Relaxed point defects in KTl2In3Te2Se4 (I4/mcm)

Each is one defect in a periodic cell, named by the atoms that it adds and removes. Nearby atoms may have rearranged, and its site needn't be the most stable one. Unless it was free, the lattice is the bulk crystal's, which may come from another functional.

One interstitial Tl atom (In12K4Se16Te8Tl9, charge +1), loosely relaxed in r2SCAN+rVV10:
49
Lattice="-8.2217 -8.2217 0 8.2217 -8.2217 0 4.1109 -4.1109 10.5261" pbc="T T T"
Te -2.671 -9.645 0.088
Te 2.586 -6.81 0.09
In 0.043 -3.99 1.736
In -0.023 -12.515 1.773
Tl 4.118 -12.401 1.833
In -4.429 -8.224 1.838
In 4.391 -8.196 1.81
Tl 8.213 -8.246 1.765
Tl 4.071 -4.137 1.75
Tl -1.086 -7.302 1.892
Tl 1.061 -9.198 2.223
Se -1.396 -10.952 3.421
Se 6.773 -10.936 3.445
Se -5.718 -9.746 3.52
Se 5.63 -6.67 3.519
Se 1.307 -5.521 3.49
Se 1.38 -13.768 3.572
Se 3.386 -9.846 3.647
Se -3.221 -6.74 3.699
In -0.063 -12.341 5.221
In 8.159 -12.298 5.203
K 8.142 -8.228 5.216
K 4.068 -4.084 5.171
In 3.762 -16.58 5.322
K -0.272 -8.144 5.261
In 4.328 -8.078 5.288
K 4.031 -12.384 5.499
Se 2.701 -6.719 6.767
Se 6.76 -13.677 6.948
Se 1.322 -10.89 6.898
Se 9.565 -10.89 6.912
Se -2.85 -9.65 6.915
Se 2.499 -15.047 7.016
Se -1.452 -13.727 6.953
Se 5.571 -9.558 7.059
In 3.926 -16.511 8.626
Tl -4.142 -12.281 8.597
In -0.01 -12.316 8.639
In 8.19 -12.297 8.644
Tl -0.024 -8.159 8.591
In 4.182 -7.945 8.555
Tl 8.174 -8.213 8.658
Tl 4.085 -12.269 8.93
Te 2.543 -9.431 10.252
Te 5.62 -15.125 10.368
Te 9.75 -13.859 10.402
Te -1.578 -10.772 10.407
Te 2.489 -18.018 10.491
Te 5.695 -6.601 10.479

One interstitial Tl atom (In12K4Se16Te8Tl9, charge +2, atomic moments summing to 0.7 μB), loosely relaxed in r2SCAN+rVV10:
49
Lattice="-8.2217 -8.2217 0 8.2217 -8.2217 0 4.1109 -4.1109 10.5261" pbc="T T T"
Te 5.711 -9.872 0.002
Te 1.492 -2.631 0.006
Te 1.422 -10.763 0.096
Te -1.472 -5.704 0.084
Tl 8.187 -8.255 1.818
In -4.555 -8.226 1.833
In 4.437 -8.232 1.827
In 0.014 -12.461 1.863
Tl 4.056 -12.351 1.857
Tl 4.041 -4.146 1.888
In -0.038 -4.045 1.87
Tl -1.284 -8.844 2.093
Tl 1.234 -7.605 2.116
Se 6.681 -10.909 3.524
Se 2.874 -9.598 3.539
Se -2.943 -6.89 3.506
Se 1.462 -13.786 3.601
Se -1.522 -11.209 3.627
Se -5.659 -9.727 3.63
Se 5.594 -6.757 3.601
Se 1.435 -5.273 3.717
K 8.194 -8.207 5.235
In 3.987 -16.532 5.317
In 0.089 -12.432 5.336
K 4.084 -12.351 5.338
In 8.037 -12.182 5.344
In 4.208 -8.18 5.315
K -0.034 -8.203 5.372
K 4.102 -4.12 5.368
Se 2.661 -15.021 6.976
Se 6.78 -13.758 6.997
Se -1.43 -13.739 7.003
Se 1.413 -10.891 6.977
Se 9.623 -10.916 6.981
Se 5.534 -9.651 7.029
Se -2.726 -9.59 7.032
Se 2.715 -6.837 6.978
In 8.369 -12.51 8.634
In -0.121 -12.183 8.638
Tl 8.245 -8.252 8.583
In 4.083 -16.378 8.722
Tl -4.118 -12.323 8.716
In 4.078 -8.27 8.719
Tl 4.109 -12.334 8.794
Tl 0.037 -8.237 8.764
Te 6.985 -10.787 10.415
Te 2.57 -17.952 10.522
Te 1.151 -13.924 10.486
Te -1.643 -10.699 10.456

One interstitial In atom (In13K4Se16Te8Tl8, charge +3), loosely relaxed in r2SCAN+rVV10:
49
Lattice="-8.2217 -8.2217 0 8.2217 -8.2217 0 4.1109 -4.1109 10.5261" pbc="T T T"
Te -2.858 -9.768 0.012
Te 5.662 -9.822 0.004
Te 2.757 -6.688 -0.001
Te -1.501 -5.702 0.032
Te 1.418 -10.78 0.055
In 0.025 -12.49 1.802
Tl 4.058 -12.3 1.795
In -4.695 -8.288 1.78
Tl 8.102 -8.275 1.811
In -0.04 -4.092 1.822
In 4.394 -8.203 1.861
Tl 0.996 -7.839 1.933
Tl 3.983 -4.143 1.875
In -1.492 -8.914 2.251
Se -2.897 -7.024 3.423
Se 6.727 -10.949 3.507
Se 2.798 -9.55 3.518
Se 1.454 -13.782 3.571
Se -1.501 -11.16 3.576
Se -5.694 -9.775 3.628
Se 5.6 -6.747 3.612
Se 1.402 -5.453 3.59
K 8.179 -8.228 5.233
In 0.187 -12.402 5.344
K 4.137 -12.325 5.263
In 8.096 -12.288 5.284
In -4.236 -8.385 5.303
In 4.171 -8.16 5.309
K 4.083 -4.163 5.345
K 0.046 -8.176 5.383
Se 2.681 -15.014 6.895
Se 6.756 -13.776 6.971
Se -1.338 -13.664 7.028
Se 9.568 -10.947 6.975
Se 1.486 -10.833 6.959
Se -2.724 -9.615 7.026
Se 5.52 -9.63 7.014
Se 2.706 -6.803 6.978
In 8.27 -12.485 8.643
Tl 8.18 -8.207 8.589
In 4.049 -16.378 8.676
Tl 4.092 -12.311 8.692
In -0.037 -12.085 8.653
In 4.061 -8.252 8.702
Tl 0.008 -8.16 8.745
Tl 4.074 -4.078 8.703
Te -1.654 -10.681 10.438
Te 2.526 -17.939 10.485
Te 5.592 -6.721 10.521

One interstitial In atom (In13K4Se16Te8Tl8, charge +1), relaxed in r2SCAN+rVV10:
49
Lattice="-8.2217 -8.2217 0 8.2217 -8.2217 0 4.1109 -4.1109 10.5261" pbc="T T T"
Te -1.501 -5.669 0.019
Te 1.412 -10.777 0.082
Te -2.789 -9.69 0.06
In 0.05 -12.526 1.844
Tl 8.089 -8.287 1.808
In -4.595 -8.203 1.792
In 4.224 -8.232 1.763
Tl 0.862 -7.661 1.763
Tl 4.027 -4.161 1.796
In -0.02 -4.073 1.821
Tl 4.069 -12.338 1.872
In -1.491 -8.96 2.611
Se 6.7 -10.943 3.483
Se 2.743 -9.6 3.5
Se -3.084 -6.795 3.512
Se 5.538 -6.837 3.524
Se 1.503 -13.827 3.595
Se -5.662 -9.738 3.597
Se 1.411 -5.399 3.611
Se -1.561 -11.472 3.661
K 8.153 -8.25 5.235
In 4.159 -8.241 5.246
In 3.904 -16.507 5.308
In 8.141 -12.226 5.253
K 4.062 -4.214 5.306
In 0.118 -12.539 5.367
K 4.105 -12.306 5.369
K 0.15 -8.163 5.43
Se 9.708 -10.869 6.838
Se 2.746 -6.828 6.94
Se 2.624 -14.994 6.991
Se -1.428 -13.799 7.049
Se 6.865 -13.725 6.967
Se 1.402 -10.934 6.969
Se 5.527 -9.642 6.996
Se -2.731 -9.537 6.974
Tl 0.012 -16.343 8.618
In 8.465 -12.394 8.556
In 4.061 -16.378 8.704
Tl -4.118 -12.275 8.674
In -0.089 -12.236 8.672
In 4.089 -8.245 8.685
Tl 4.116 -12.299 8.812
Tl -0.067 -8.122 8.802
Te 6.991 -10.773 10.278
Te -1.664 -10.694 10.401
Te 2.566 -17.967 10.498
Te 9.79 -13.942 10.508
Te 5.601 -6.707 10.507

One interstitial In atom (In13K4Se16Te8Tl8, charge +2, atomic moments summing to 0.7 μB), relaxed in r2SCAN+rVV10:
49
Lattice="-8.2217 -8.2217 0 8.2217 -8.2217 0 4.1109 -4.1109 10.5261" pbc="T T T"
Te 5.681 -9.843 0.002
Te -1.49 -5.707 0.048
Te 1.42 -10.769 0.066
In 0.031 -12.481 1.822
Tl 4.061 -12.329 1.833
In -4.669 -8.273 1.78
Tl 8.095 -8.282 1.806
In 4.33 -8.219 1.816
Tl 3.994 -4.165 1.847
In -0.03 -4.09 1.841
Tl 1.002 -7.73 1.929
In -1.478 -8.913 2.29
Se 6.701 -10.943 3.499
Se 2.802 -9.59 3.52
Se -2.971 -6.967 3.455
Se 1.466 -13.788 3.582
Se -1.529 -11.237 3.603
Se -5.697 -9.767 3.62
Se 5.575 -6.781 3.576
Se 1.412 -5.396 3.644
K 8.169 -8.222 5.228
In 3.944 -16.577 5.306
In 0.134 -12.434 5.34
K 4.125 -12.333 5.313
In 8.11 -12.226 5.288
In 4.171 -8.195 5.285
K 4.088 -4.172 5.329
K 0.046 -8.172 5.374
Se 2.654 -15.014 6.937
Se 9.649 -10.9 6.925
Se -1.397 -13.716 7.011
Se 6.814 -13.739 6.98
Se 1.439 -10.878 6.967
Se -2.731 -9.583 7.012
Se 5.52 -9.637 7.014
Se 2.716 -6.823 6.963
In 8.382 -12.444 8.612
In -0.084 -12.157 8.649
Tl 8.199 -8.206 8.583
In 4.055 -16.374 8.697
Tl -4.13 -12.291 8.693
In 4.062 -8.256 8.705
Tl 4.117 -12.31 8.762
Tl -0.004 -8.161 8.754
Te 6.935 -10.79 10.394
Te -1.658 -10.683 10.424
Te 2.547 -17.948 10.502
Te 1.234 -13.88 10.522
Te 5.592 -6.726 10.523

Se in place of one K atom (In12K3Se17Te8Tl8, charge +1), loosely relaxed in r2SCAN+rVV10:
48
Lattice="-8.2217 -8.2217 0 8.2217 -8.2217 0 4.1109 -4.1109 10.5261" pbc="T T T"
Te 5.58 -9.879 0.032
Te 2.664 -6.77 0.125
Te 1.482 -10.867 0.173
Te -2.694 -9.67 0.184
Te -1.494 -5.552 0.186
Tl -0.015 -16.381 1.031
Tl 4.091 -4.132 1.577
Tl 4.051 -12.311 1.837
Tl -0.016 -8.222 1.847
In -0.139 -12.468 1.865
In 4.177 -8.337 1.919
In -4.23 -8.044 1.886
In 0.153 -4.007 1.887
Se -1.418 -10.96 3.575
Se -2.742 -6.796 3.629
Se 1.384 -5.525 3.628
Se 1.177 -14.001 3.664
Se 7.048 -10.699 3.679
Se 2.753 -9.661 3.663
Se -5.761 -9.406 3.671
Se 5.779 -7.079 3.687
Se 8.261 -8.303 4.009
K 4.116 -4.153 5.034
In -0.09 -12.363 5.334
K 4.138 -12.334 5.311
K -0.006 -8.239 5.254
In 4.043 -16.317 5.367
In 8.294 -12.341 5.371
In 4.221 -8.377 5.391
Se 6.813 -13.7 7.033
Se 1.412 -10.975 6.963
Se 9.726 -10.989 7.049
Se -2.779 -9.576 7.01
Se 2.799 -6.84 6.957
Se 2.746 -14.859 7.062
Se -1.497 -13.672 7.074
Se 5.477 -9.789 7.172
Tl 0.028 -16.438 7.923
Tl -4.122 -12.315 8.425
Tl 0.064 -8.224 8.63
In 4.109 -16.343 8.744
In 0.025 -12.329 8.736
Tl 4.093 -12.309 8.808
In 8.253 -12.347 8.761
In 4.094 -8.244 8.774
Te 2.418 -17.847 10.43
Te -1.447 -10.635 10.459
Te 5.764 -6.765 10.486

Se in place of one K atom (In12K3Se17Te8Tl8, charge +3), loosely relaxed in r2SCAN+rVV10:
48
Lattice="-8.2217 -8.2217 0 8.2217 -8.2217 0 4.1109 -4.1109 10.5261" pbc="T T T"
Te -5.665 -6.674 0.03
Te -1.519 -13.918 0.072
Te 1.517 -10.852 0.135
Te 5.652 -9.755 0.06
Te 2.635 -6.736 0.107
Te -1.527 -5.568 0.141
Te 1.51 -2.511 0.055
Te -2.64 -9.709 0.17
Tl 8.202 -8.232 0.863
Tl 4.106 -4.129 1.483
In -0.022 -12.395 1.918
Tl 4.072 -12.314 1.873
In 4.121 -8.275 1.938
Tl -0.012 -8.208 1.876
In -4.15 -8.12 1.921
In 0.062 -4.073 1.91
Se -1.397 -10.965 3.583
Se 7.002 -10.678 3.624
Se -5.762 -9.44 3.631
Se 5.788 -7.035 3.636
Se 1.383 -5.506 3.62
Se 0.056 -16.467 3.716
Se 1.238 -13.994 3.668
Se 2.789 -9.674 3.674
Se -2.76 -6.8 3.661
K 4.121 -4.146 4.911
K 0.006 -8.232 5.268
In 3.988 -16.327 5.385
In -0.112 -12.397 5.361
K 4.126 -12.335 5.393
In 8.305 -12.273 5.351
In 4.284 -8.369 5.387
Se 2.78 -6.831 6.904
Se 6.866 -13.666 7.04
Se 1.338 -10.989 7.03
Se 9.697 -10.857 7.022
Se -2.764 -9.592 6.986
Se 2.681 -14.954 7.143
Se -1.491 -13.788 7.064
Se 5.535 -9.709 7.229
Tl 0.011 -16.429 8.223
Tl 4.086 -4.089 8.192
In -0.018 -12.424 8.746
In 8.27 -12.248 8.729
Tl 0.01 -8.234 8.676
In 4.142 -16.412 8.76
Tl 4.101 -12.312 8.814
In 4.032 -8.196 8.752

Se in place of one K atom (In12K3Se17Te8Tl8, charge -1), loosely relaxed in r2SCAN+rVV10:
48
Lattice="-8.2217 -8.2217 0 8.2217 -8.2217 0 4.1109 -4.1109 10.5261" pbc="T T T"
Te -2.609 -9.719 0.018
Te 2.564 -6.657 0.032
Te 1.487 -2.567 0.001
Te 1.499 -10.781 0.073
Te -5.628 -6.664 0.057
Te 5.553 -9.748 0.185
Te -1.526 -5.574 0.154
Tl 4.05 -4.059 1.607
In -3.849 -7.935 1.785
Tl -0.183 -16.145 1.923
In -0.044 -12.308 1.877
Tl 4.02 -12.243 1.905
Tl 0.076 -8.104 1.896
In 4.018 -8.144 1.937
In 0.028 -3.954 1.97
Se 1.299 -13.738 3.641
Se -1.432 -10.872 3.574
Se -4.809 -9.656 3.593
Se 2.658 -9.61 3.643
Se -2.564 -6.62 3.637
Se 1.338 -5.529 3.647
Se 6.56 -11.047 3.701
Se 5.485 -6.829 3.656
Se 9.241 -9.911 3.764
In -0.118 -12.305 5.317
K 0.057 -8.218 5.348
K 4.047 -4.191 5.294
In 4.381 -16.252 5.412
K 3.963 -12.313 5.358
In 8.171 -12.346 5.374
In 4.127 -8.275 5.358
Tl 8.162 -8.232 6.199
Se 2.736 -14.982 6.946
Se -1.566 -13.623 7.046
Se 1.331 -10.935 7.03
Se 2.711 -6.835 7.032
Se 6.772 -13.777 7.092
Se 9.617 -11.062 7.145
Se 5.402 -9.741 7.106
Se -2.683 -9.584 7.156
In -0.066 -12.361 8.74
In 4.052 -16.345 8.76
In 8.166 -12.396 8.827
Tl 4.045 -12.305 8.8
Tl -0.002 -8.248 8.785
In 4.09 -8.236 8.781
Tl 3.969 -4.098 8.889
Te 2.469 -17.805 10.512

Se in place of one K atom (In12K3Se17Te8Tl8, charge -3), relaxed in r2SCAN+rVV10:
48
Lattice="-8.2217 -8.2217 0 8.2217 -8.2217 0 4.1109 -4.1109 10.5261" pbc="T T T"
Te 1.481 -10.833 0
Te -2.633 -9.76 0.04
Tl 3.96 -4.189 1.641
In -0.012 -12.415 1.833
Tl 3.973 -12.385 1.84
Tl -0.078 -8.288 1.777
In -4.162 -8.222 1.816
In -0.029 -4.218 1.779
In 4.083 -8.196 1.871
Tl 8.112 -8.213 2.397
Se 6.473 -11.113 3.121
Se 5.47 -6.521 3.3
Se -1.331 -10.884 3.52
Se -5.468 -9.659 3.542
Se -2.733 -6.828 3.516
Se 1.417 -13.733 3.595
Se 1.364 -5.143 3.736
Se 3.048 -9.572 3.8
In 4.088 -16.441 5.244
K -4.045 -12.267 5.25
In 8.111 -11.503 5.221
K 4.11 -12.373 5.266
In 0.004 -12.326 5.266
Se 7.707 -8.722 5.264
In 4.977 -8.334 5.277
K 0.268 -7.966 5.255
Se 6.907 -13.434 6.731
Se 3.133 -6.873 6.749
Se 2.735 -14.997 6.932
Se -1.437 -13.637 6.979
Se 1.415 -10.924 6.973
Se -2.651 -9.538 6.968
Se 9.909 -10.972 7.177
Se 5.37 -10.01 7.383
Tl 8.245 -8.324 8.123
In 8.261 -12.358 8.647
In 4.053 -16.454 8.67
Tl 4.057 -12.415 8.708
In 0.02 -12.338 8.689
Tl -0.05 -8.267 8.74
In 4.036 -8.279 8.709
Tl 4.046 -4.289 8.851
Te 2.601 -17.971 10.506
Te 9.648 -13.901 10.524
Te 6.66 -10.914 10.519
Te -1.563 -10.849 10.467
Te 2.499 -9.823 10.501
Te 5.571 -6.765 10.503

Se in place of one K atom (In12K3Se17Te8Tl8, charge +2, atomic moments summing to 0.6 μB), loosely relaxed in r2SCAN+rVV10:
48
Lattice="-8.2217 -8.2217 0 8.2217 -8.2217 0 4.1109 -4.1109 10.5261" pbc="T T T"
Te 5.601 -9.821 0.03
Te 1.589 -2.603 0.008
Te 1.504 -10.856 0.144
Te 2.649 -6.745 0.122
Te -2.66 -9.698 0.171
Te -1.514 -5.565 0.162
Tl 8.214 -8.218 0.918
Tl 4.112 -4.126 1.547
In -0.066 -12.426 1.894
Tl 4.069 -12.31 1.861
In 4.154 -8.308 1.924
Tl -0.009 -8.215 1.87
In -4.181 -8.086 1.899
In 0.108 -4.052 1.901
Se -1.396 -10.965 3.586
Se 7.018 -10.688 3.636
Se -5.759 -9.426 3.639
Se -2.753 -6.802 3.649
Se 1.385 -5.514 3.637
Se 1.217 -14 3.664
Se 2.774 -9.665 3.668
Se 5.787 -7.054 3.656
Se 8.266 -8.266 3.845
K 4.129 -4.147 4.979
K -0.001 -8.233 5.275
In 4.004 -16.327 5.373
In -0.092 -12.39 5.35
K 4.125 -12.335 5.361
In 8.291 -12.291 5.357
In 4.261 -8.372 5.386
Se 2.79 -6.837 6.927
Se 6.832 -13.675 7.03
Se 1.376 -10.985 6.999
Se 9.701 -10.907 7.034
Se -2.779 -9.584 6.998
Se 2.698 -14.909 7.097
Se -1.496 -13.733 7.068
Se 5.51 -9.749 7.198
Tl 0.008 -16.428 8.132
Tl 4.076 -4.089 8.291
In 4.116 -16.372 8.748
In 0.002 -12.38 8.741
In 8.249 -12.288 8.74
Tl 0.023 -8.227 8.667
Tl 4.094 -12.311 8.811
In 4.06 -8.223 8.759
Te 2.516 -17.932 10.523
Te -1.491 -10.704 10.504

Se in place of one K atom (In12K3Se17Te8Tl8, charge -2, atomic moments summing to 0.6 μB), relaxed in r2SCAN+rVV10:
48
Lattice="-8.2217 -8.2217 0 8.2217 -8.2217 0 4.1109 -4.1109 10.5261" pbc="T T T"
Te -2.627 -9.761 0.012
Te 5.568 -9.786 0.061
Te -1.595 -5.645 0.06
Tl 4.002 -4.149 1.673
In -0.044 -12.371 1.816
Tl -0.103 -8.253 1.794
In -4.115 -8.196 1.806
In 0.012 -4.123 1.81
Tl 3.938 -12.293 1.851
In 4.069 -8.171 1.873
Tl -0.035 -16.313 2.239
Se 6.486 -11.094 3.301
Se 5.476 -6.558 3.357
Se -1.355 -10.865 3.52
Se -5.448 -9.635 3.507
Se -2.699 -6.812 3.528
Se 1.4 -13.712 3.56
Se 1.385 -5.224 3.703
Se 2.978 -9.581 3.756
Se 7.667 -8.968 5.027
In -4.102 -8.229 5.233
K 4.083 -12.386 5.301
K -4.041 -12.265 5.262
In 0.001 -12.303 5.252
In 8.204 -11.79 5.303
In 4.813 -8.311 5.284
K 0.244 -8.011 5.255
Se 6.881 -13.539 6.837
Se 3.051 -6.847 6.804
Se 2.744 -15.007 6.913
Se -1.418 -13.672 6.949
Se 1.409 -10.916 6.974
Se -2.654 -9.561 6.979
Se 9.896 -11.035 7.202
Se 5.364 -9.944 7.336
Tl 8.225 -8.361 7.943
In 4.071 -16.441 8.661
Tl 4.071 -12.383 8.74
In 8.254 -12.394 8.716
In 0.011 -12.347 8.674
Tl -0.028 -8.271 8.707
In 4.022 -8.258 8.734
Tl 4.062 -4.25 8.894
Te 2.557 -17.923 10.484
Te 5.604 -14.936 10.521
Te 6.675 -10.867 10.51
Te -1.52 -10.805 10.466
Te 5.625 -6.758 10.5

Se in place of one Tl atom (In12K4Se17Te8Tl7, charge +1), relaxed in r2SCAN+rVV10:
48
Lattice="-8.2217 -8.2217 0 8.2217 -8.2217 0 4.1109 -4.1109 10.5261" pbc="T T T"
Te 1.587 -10.799 0.042
Te -1.368 -13.898 0.136
Te -2.571 -9.805 0.053
Te -5.702 -6.85 0.058
Te -1.557 -5.669 0.056
Te 5.676 -9.612 0.242
Te 1.315 -2.509 0.168
Se 8.101 -8.275 0.517
Tl -4.126 -12.313 1.667
In 0.167 -12.321 1.934
In -4.079 -8.289 1.893
Tl -0.024 -8.257 1.902
Tl 4.107 -12.403 1.971
In 3.958 -8.093 1.961
In -0.128 -4.188 1.964
Se -1.365 -10.943 3.54
Se 6.67 -11.035 3.646
Se -5.427 -9.705 3.593
Se -2.698 -6.826 3.567
Se 5.424 -6.746 3.603
Se 1.347 -5.547 3.627
Se 1.565 -13.653 3.672
Se 2.692 -9.619 3.652
K 8.22 -8.222 4.426
K 4.081 -4.132 4.969
In 8.167 -12.361 5.339
In 0.052 -12.278 5.306
In -4.069 -8.257 5.291
K 0.007 -8.208 5.305
In 4.114 -8.191 5.342
K 4.124 -12.315 5.431
Se -1.307 -13.832 6.923
Se 9.634 -10.876 6.941
Se 2.766 -15.078 7.007
Se -2.588 -9.582 7.022
Se 2.615 -6.805 7.003
Se 1.373 -10.907 7.098
Se 5.506 -9.537 7.116
Se 6.886 -13.739 7.153
Tl -3.984 -12.332 8.101
Tl 0.082 -16.451 8.354
In 4.201 -16.435 8.727
In 0.003 -12.448 8.717
In 8.332 -12.245 8.745
Tl -0.002 -8.271 8.75
Tl 4.15 -12.325 8.806
In 3.981 -8.181 8.752
Te 6.696 -10.75 10.502

Se in place of one In atom (In11K4Se17Te8Tl8, charge +1), relaxed in r2SCAN+rVV10:
48
Lattice="-8.2217 -8.2217 0 8.2217 -8.2217 0 4.1109 -4.1109 10.5261" pbc="T T T"
Te -2.596 -9.742 0.025
Te -1.503 -5.629 0.004
Te 1.512 -2.588 0.012
Te 5.614 -9.721 0.051
Se -0.021 -12.342 1.839
Tl 4.136 -12.333 1.809
Tl 8.218 -8.271 1.831
In -4.143 -8.212 1.816
Tl 0.012 -8.164 1.812
In 0.01 -4.119 1.847
Tl 4.044 -4.146 1.827
In 4.091 -8.21 1.884
Se 1.367 -13.715 3.508
Se -1.387 -10.962 3.478
Se 6.807 -10.927 3.528
Se -5.511 -9.627 3.55
Se -2.707 -6.826 3.52
Se 2.705 -9.635 3.583
Se 5.526 -6.809 3.564
Se 1.397 -5.516 3.583
In -4.084 -8.232 5.242
In -0.006 -12.317 5.289
K 4.157 -12.307 5.256
In 8.203 -12.319 5.274
K 8.197 -8.263 5.268
K 0.028 -8.175 5.265
In 4.134 -8.231 5.273
K 4.073 -4.137 5.265
Se 2.712 -15.015 6.908
Se 1.42 -10.925 6.947
Se -1.387 -13.739 6.965
Se 6.821 -13.74 7.011
Se 9.636 -10.918 6.974
Se -2.682 -9.623 6.971
Se 5.532 -9.623 7.018
Se 2.721 -6.811 6.963
In 4.099 -16.437 8.639
Tl -0.006 -16.407 8.692
Tl -4.067 -12.367 8.681
In 0.035 -12.339 8.686
Tl 4.101 -12.313 8.68
In 8.258 -12.335 8.684
Tl 0.063 -8.232 8.686
In 4.109 -8.206 8.695
Te 2.608 -17.98 10.506
Te 5.614 -14.941 10.521
Te -1.516 -10.811 10.471
Te 6.731 -10.825 10.512

Te in place of one K atom (In12K3Se16Te9Tl8, charge +1), loosely relaxed in r2SCAN+rVV10:
48
Lattice="-8.2217 -8.2217 0 8.2217 -8.2217 0 4.1109 -4.1109 10.5261" pbc="T T T"
Te -1.418 -14.027 -0.001
Te 1.425 -2.456 0.047
In 0.078 -12.375 1.706
Tl 4.088 -12.373 1.7
In -4.135 -8.253 1.698
Tl -0.024 -8.284 1.839
In 4.071 -8.258 1.799
In -0.039 -4.145 1.774
Tl 4.054 -4.261 2.099
Tl 8.201 -8.218 2.577
Se 1.543 -13.699 3.428
Se -1.39 -10.983 3.396
Se 6.667 -10.982 3.405
Se -5.435 -9.736 3.426
Se -2.732 -6.837 3.418
Se 2.717 -9.666 3.542
Se 5.435 -6.763 3.491
Se 1.367 -5.465 3.566
In 0.132 -12.277 5.069
In -4.056 -8.323 5.099
K 4.145 -12.349 5.184
In 8.101 -12.246 5.166
K -0.022 -8.165 5.226
In 4.074 -8.178 5.194
K -4.135 -12.305 5.455
Te -0.013 -16.312 6.428
Se 2.592 -15.175 6.751
Se -1.212 -13.818 6.784
Se 1.464 -10.896 6.819
Se 6.807 -13.696 6.903
Se 9.466 -10.755 6.859
Se -2.685 -9.616 6.899
Se 5.667 -9.431 6.913
Se 2.692 -6.791 6.905
In 4.009 -16.568 8.601
In 0.186 -12.341 8.572
In 8.161 -12.288 8.642
Tl 4.141 -12.336 8.655
Tl 0.048 -8.188 8.651
In 4.154 -8.07 8.663
Tl 4.116 -4.127 8.906
Tl 8.204 -8.273 9.535
Te 5.576 -14.963 10.32
Te -1.464 -10.877 10.307
Te 2.658 -9.741 10.371
Te 1.639 -13.819 10.456
Te 9.702 -13.799 10.453
Te 6.557 -10.931 10.514

Te in place of one K atom (In12K3Se16Te9Tl8, charge +3), loosely relaxed in r2SCAN+rVV10:
48
Lattice="-8.2217 -8.2217 0 8.2217 -8.2217 0 4.1109 -4.1109 10.5261" pbc="T T T"
Te -1.505 -13.906 0.094
Te 1.517 -10.836 0.132
Te -2.629 -9.73 0.137
Te 5.66 -9.729 0.073
Te -5.661 -6.697 0.067
Te 2.625 -6.711 0.095
Te -1.541 -5.591 0.13
Te 1.486 -2.517 0.059
Tl 8.205 -8.225 0.873
Tl 4.087 -4.093 1.512
In -0.016 -12.359 1.93
Tl 4.062 -12.332 1.868
In 4.075 -8.277 1.925
In -4.107 -8.154 1.923
Tl -0.019 -8.216 1.875
In 0.065 -4.125 1.897
Se -1.412 -10.944 3.592
Se 6.946 -10.801 3.639
Se 5.695 -7.013 3.649
Se 1.401 -5.544 3.614
Se 1.304 -13.891 3.685
Se 2.755 -9.69 3.661
Se -5.632 -9.534 3.65
Se -2.727 -6.804 3.655
Te 8.269 -8.282 3.849
K 4.162 -4.225 4.93
K 0.01 -8.249 5.269
In 4.07 -16.357 5.393
K 4.128 -12.353 5.389
In -0.089 -12.342 5.371
In 4.213 -8.382 5.393
In 0.095 -4.128 5.361
Se 2.749 -6.824 6.919
Se 9.684 -10.858 6.992
Se -2.715 -9.591 7.039
Se 2.695 -14.982 7.103
Se -1.48 -13.759 7.051
Se 6.869 -13.688 7.072
Se 1.349 -10.957 7.059
Se 5.516 -9.694 7.216
Tl 0.001 -16.408 8.221
Tl -4.149 -12.252 8.199
In 8.274 -12.225 8.733
Tl 0.002 -8.177 8.678
In 4.135 -16.401 8.771
In -0.019 -12.408 8.751
Tl 4.095 -12.312 8.806
In 4.012 -8.197 8.754

Te in place of one K atom (In12K3Se16Te9Tl8, charge -1), relaxed in r2SCAN+rVV10:
48
Lattice="-8.2217 -8.2217 0 8.2217 -8.2217 0 4.1109 -4.1109 10.5261" pbc="T T T"
Te 5.604 -9.746 0.213
Te -1.517 -5.521 0.217
Tl -4.063 -12.244 1.697
Tl 0.003 -16.186 1.839
In -0.029 -12.341 1.774
Tl 3.924 -12.278 1.836
In -3.962 -8.156 1.758
Tl 0.018 -8.2 1.802
In 3.997 -8.099 1.878
In 0.2 -4.049 1.917
Se -5.332 -9.655 3.372
Se 1.357 -13.755 3.509
Se -1.408 -10.917 3.486
Se 5.314 -6.536 3.464
Se -2.644 -6.772 3.568
Se 1.503 -5.572 3.609
Se 2.808 -9.583 3.663
Se 6.907 -11.03 3.837
Te 7.906 -8.82 4.758
In -0.061 -12.379 5.214
K 0.032 -8.302 5.248
In -4.111 -8.248 5.185
K 4.084 -12.364 5.293
K -4.101 -12.251 5.297
In 4.325 -8.144 5.303
In 0.145 -4.371 5.446
Se 2.716 -15.004 6.831
Se 1.386 -10.944 6.883
Se -1.469 -13.703 6.963
Se -2.718 -9.601 6.977
Se 2.748 -6.788 6.958
Se 6.82 -13.865 7.091
Se 9.691 -11.117 7.122
Se 5.342 -9.701 7.164
Tl 8.213 -8.339 8.003
In 4.073 -16.359 8.61
In 0.003 -12.332 8.623
Tl 4.04 -12.245 8.715
Tl 0.054 -8.222 8.693
In 8.22 -12.454 8.819
In 4.01 -8.174 8.789
Tl 4.029 -4.09 8.887
Te 2.519 -17.852 10.415
Te 1.569 -13.814 10.43
Te 5.62 -14.923 10.497
Te -1.421 -10.759 10.467
Te 6.664 -10.791 10.455
Te 5.662 -6.683 10.514
